Relaxed point defects in AlGeO3 (P-31m)

Each is one defect in a periodic cell, named by the atoms that it adds and removes. Nearby atoms may have rearranged, and its site needn't be the most stable one. Unless it was free, the lattice is the bulk crystal's, which may come from another functional.

Mg in place of one Al atom (Al15Ge16MgO48, charge +1), loosely relaxed in r2SCAN:
80
Lattice="-4.8216 -8.3512 0 -9.6431 0 0 0 0 -11.5692" pbc="T T T"
Mg -4.641 -5.672 -11.564
Al -9.673 -5.576 -11.541
Al -7.261 -7.008 -11.334
O -5.989 -4.331 -10.989
O -3.322 -2.798 -10.598
O -5.668 -1.566 -10.578
O -10.462 -6.974 -10.543
O -10.363 -4.155 -10.513
O -8.121 -2.7 -10.549
O -0.87 -1.457 -10.52
O -3.192 -0.079 -10.475
O -7.979 -0.018 -10.548
O -5.696 -6.938 -10.402
O -12.763 -5.67 -10.426
O -8.198 -5.677 -10.385
Ge -12.036 -4.165 -9.862
Ge -4.88 -0.095 -9.866
Ge -7.49 -4.167 -9.805
Ge -9.639 -0.032 -9.847
Ge -12.043 -4.171 -7.47
Ge -9.608 -0.028 -7.463
Ge -4.819 -0.026 -7.469
Ge -7.188 -4.17 -7.417
O -8.789 -6.921 -6.851
O -13.609 -6.921 -6.818
O -11.206 -5.629 -6.84
O -6.368 -5.634 -6.835
O -8.874 -4.186 -6.836
O -4.075 -4.182 -6.818
O -11.192 -2.734 -6.822
O -6.361 -2.725 -6.806
O -8.771 -1.473 -6.806
O -3.965 -1.461 -6.816
O -6.482 -0.015 -6.808
O -1.643 -0.018 -6.828
Al -12.039 -6.968 -5.785
Al -7.211 -6.991 -5.808
Al -9.636 -5.588 -5.815
Al -4.786 -5.588 -5.785
Al -9.629 -2.791 -5.784
Al -4.783 -2.785 -5.761
Al -7.211 -1.387 -5.754
Al -2.387 -1.405 -5.784
O -10.461 -6.905 -4.761
O -5.648 -6.906 -4.751
O -8.053 -5.655 -4.763
O -12.865 -5.63 -4.751
O -10.342 -4.194 -4.762
O -3.127 -0.01 -4.752
O -5.536 -4.193 -4.734
O -8.044 -2.748 -4.733
O -3.216 -2.743 -4.741
O -10.46 -1.466 -4.746
O -5.633 -1.454 -4.719
O -7.959 -0.006 -4.728
Ge -7.214 -4.216 -4.154
Ge -9.618 -8.34 -4.102
Ge -12.012 -4.192 -4.104
Ge -9.641 -0.011 -4.1
Ge -7.367 -3.963 -1.762
Ge -9.591 -8.252 -1.702
Ge -12.027 -4.164 -1.723
Ge -9.644 -0.019 -1.704
O -4.074 -4.127 -1.163
O -6.415 -2.593 -1.183
O -13.527 -6.988 -1.138
O -8.817 -1.474 -1.056
O -3.939 -1.373 -1.095
O -11.248 -8.332 -1.029
O -6.471 -8.251 -0.971
O -8.709 -6.835 -0.994
O -11.208 -5.608 -1.021
O -8.955 -4.146 -1.023
O -1.584 -2.695 -1.049
O -6.478 -5.181 -0.576
Al -4.793 -2.733 -0.235
Al -12.025 -6.977 0.001
Al -9.692 -2.756 -0.001
Al -7.241 -1.364 -0.029
Al -2.42 -1.387 0

Mg in place of one Al atom (Al31Ge32MgO96, charge -1), relaxed in r2SCAN:
160
Lattice="9.6431 -8.3512 0 -9.6431 -8.3512 0 0 -8.3512 -11.5692" pbc="T T T"
Al -4.828 -19.483 -11.567
Al -7.239 -18.091 -11.566
Al 2.411 -18.099 -11.567
Al 2.411 -15.312 -11.565
Al 4.823 -13.916 -11.567
O 1.664 -22.353 -10.466
O -0.759 -20.788 -10.467
O -3.27 -19.413 -10.525
O 1.589 -19.428 -10.528
O -5.666 -18.158 -10.522
O -0.835 -18.132 -10.544
O 3.987 -18.148 -10.53
O -7.977 -16.715 -10.528
O -3.146 -16.702 -10.534
O 1.679 -16.698 -10.521
O 6.477 -16.711 -10.542
O -5.638 -15.265 -10.542
O -0.836 -15.251 -10.533
O 8.739 -15.316 -10.466
O 3.977 -15.247 -10.521
O -3.241 -13.976 -10.534
O 1.57 -13.979 -10.526
O 6.386 -13.965 -10.53
O -5.531 -12.515 -10.525
O -0.738 -12.535 -10.531
O 4.076 -12.527 -10.527
O -3.24 -11.077 -10.535
O 1.572 -11.086 -10.527
O -0.838 -9.829 -10.526
Ge -2.417 -20.861 -9.885
Ge 2.432 -20.882 -9.883
Ge -4.819 -16.71 -9.886
Ge 0.002 -16.701 -9.884
Ge 4.818 -16.698 -9.884
Ge -2.411 -12.526 -9.884
Ge 2.408 -12.531 -9.876
Ge -0.014 -8.365 -9.883
Ge -4.822 -16.704 -7.481
Ge 0 -16.702 -7.479
Ge 4.821 -16.699 -7.481
Ge -7.227 -12.52 -7.486
Ge -2.41 -12.525 -7.477
Ge 2.41 -12.528 -7.473
Ge 7.227 -12.531 -7.489
Ge 0.006 -8.357 -7.485
O 0.746 -20.879 -6.816
O -1.578 -19.437 -6.823
O -3.987 -18.153 -6.823
O 0.837 -18.152 -6.827
O -1.675 -16.704 -6.831
O 3.15 -16.701 -6.822
O -3.987 -15.255 -6.825
O 0.836 -15.253 -6.827
O 5.659 -15.254 -6.822
O -6.398 -13.97 -6.815
O -1.575 -13.976 -6.829
O 3.247 -13.978 -6.825
O 8.067 -13.972 -6.816
O -4.085 -12.525 -6.828
O 0.737 -12.528 -6.825
O 5.56 -12.529 -6.817
O -6.396 -11.075 -6.811
O -1.572 -11.076 -6.827
O 3.247 -11.078 -6.824
O -3.986 -9.795 -6.826
O 0.838 -9.801 -6.81
O -1.666 -8.351 -6.818
O 3.151 -8.353 -6.819
O 0.836 -6.909 -6.814
Al -0.001 -19.489 -5.79
Al -2.41 -18.098 -5.79
Al 2.41 -18.092 -5.782
Al -2.411 -15.311 -5.786
Al 2.408 -15.311 -5.783
Al -4.822 -13.917 -5.784
Al -0.002 -13.919 -5.782
Al 4.821 -13.918 -5.784
Al -4.821 -11.131 -5.785
Al 0.002 -11.137 -5.78
Al 4.822 -11.139 -5.785
Al -2.41 -9.741 -5.787
Al 2.41 -9.746 -5.779
Al -2.408 -6.96 -5.786
Al 2.411 -6.959 -5.783
Al 0.002 -5.568 -5.787
O -0.838 -18.153 -4.759
O -3.151 -16.704 -4.75
O 1.666 -16.703 -4.751
O -0.836 -15.261 -4.756
O -3.246 -13.971 -4.754
O 1.576 -13.973 -4.753
O -0.746 -12.528 -4.753
O 4.083 -12.529 -4.753
O -3.247 -11.076 -4.758
O 3.985 -15.254 -4.747
O 6.396 -13.979 -4.744
O -5.558 -12.525 -4.742
O -8.071 -11.077 -4.743
O 1.578 -11.086 -4.747
O 6.396 -11.079 -4.745
O -5.657 -9.796 -4.743
O -0.837 -9.801 -4.742
O 3.987 -9.802 -4.747
O 1.675 -8.352 -4.739
O -3.15 -8.35 -4.747
O -0.836 -6.902 -4.742
O 3.987 -6.905 -4.744
O 1.575 -5.625 -4.74
O -0.737 -4.176 -4.744
Ge -0.006 -16.709 -4.084
Ge -7.233 -12.525 -4.092
Ge -2.416 -12.521 -4.084
Ge 2.416 -12.532 -4.081
Ge 7.233 -12.529 -4.097
Ge 0 -8.352 -4.09
Ge 4.822 -8.354 -4.089
Ge -4.821 -8.349 -4.088
Ge 0.015 -16.716 -1.687
Ge -2.431 -12.531 -1.686
Ge 2.418 -12.51 -1.684
Ge 4.82 -8.358 -1.683
Ge -4.818 -8.346 -1.685
Ge -0.001 -8.348 -1.685
Ge -2.407 -4.179 -1.693
Ge 2.412 -4.174 -1.685
O 0.905 -15.316 -1.103
O -1.663 -14.002 -1.104
O 0.759 -12.438 -1.104
O 3.258 -13.965 -1.039
O -4.112 -12.515 -1.043
O 5.568 -12.528 -1.042
O -6.402 -11.077 -1.034
O -1.589 -11.077 -1.041
O 3.271 -11.062 -1.044
O -8.804 -9.829 -1.044
O -3.987 -9.797 -1.039
O 0.836 -9.78 -1.026
O 5.666 -9.806 -1.047
O -6.477 -8.36 -1.027
O 3.147 -8.351 -1.035
O 7.978 -8.364 -1.041
O -1.678 -8.347 -1.048
O -3.976 -6.895 -1.048
O 0.837 -6.899 -1.036
O 5.639 -6.913 -1.027
O -1.57 -5.627 -1.043
O 3.242 -5.624 -1.034
O 0.738 -4.184 -1.038
O -1.572 -2.734 -1.043
Mg 0 -13.919 0
Al 0.001 -11.151 -0.001
Al 4.829 -11.132 -0.002
Al -2.41 -9.748 -0.003
Al 7.24 -9.74 -0.003
Al -7.244 -6.952 0.001
Al -2.41 -6.961 -0.004
Al 7.245 -6.952 0
Al -4.823 -5.565 -0.001
Al 0 -5.57 0
Al 0 -2.79 0
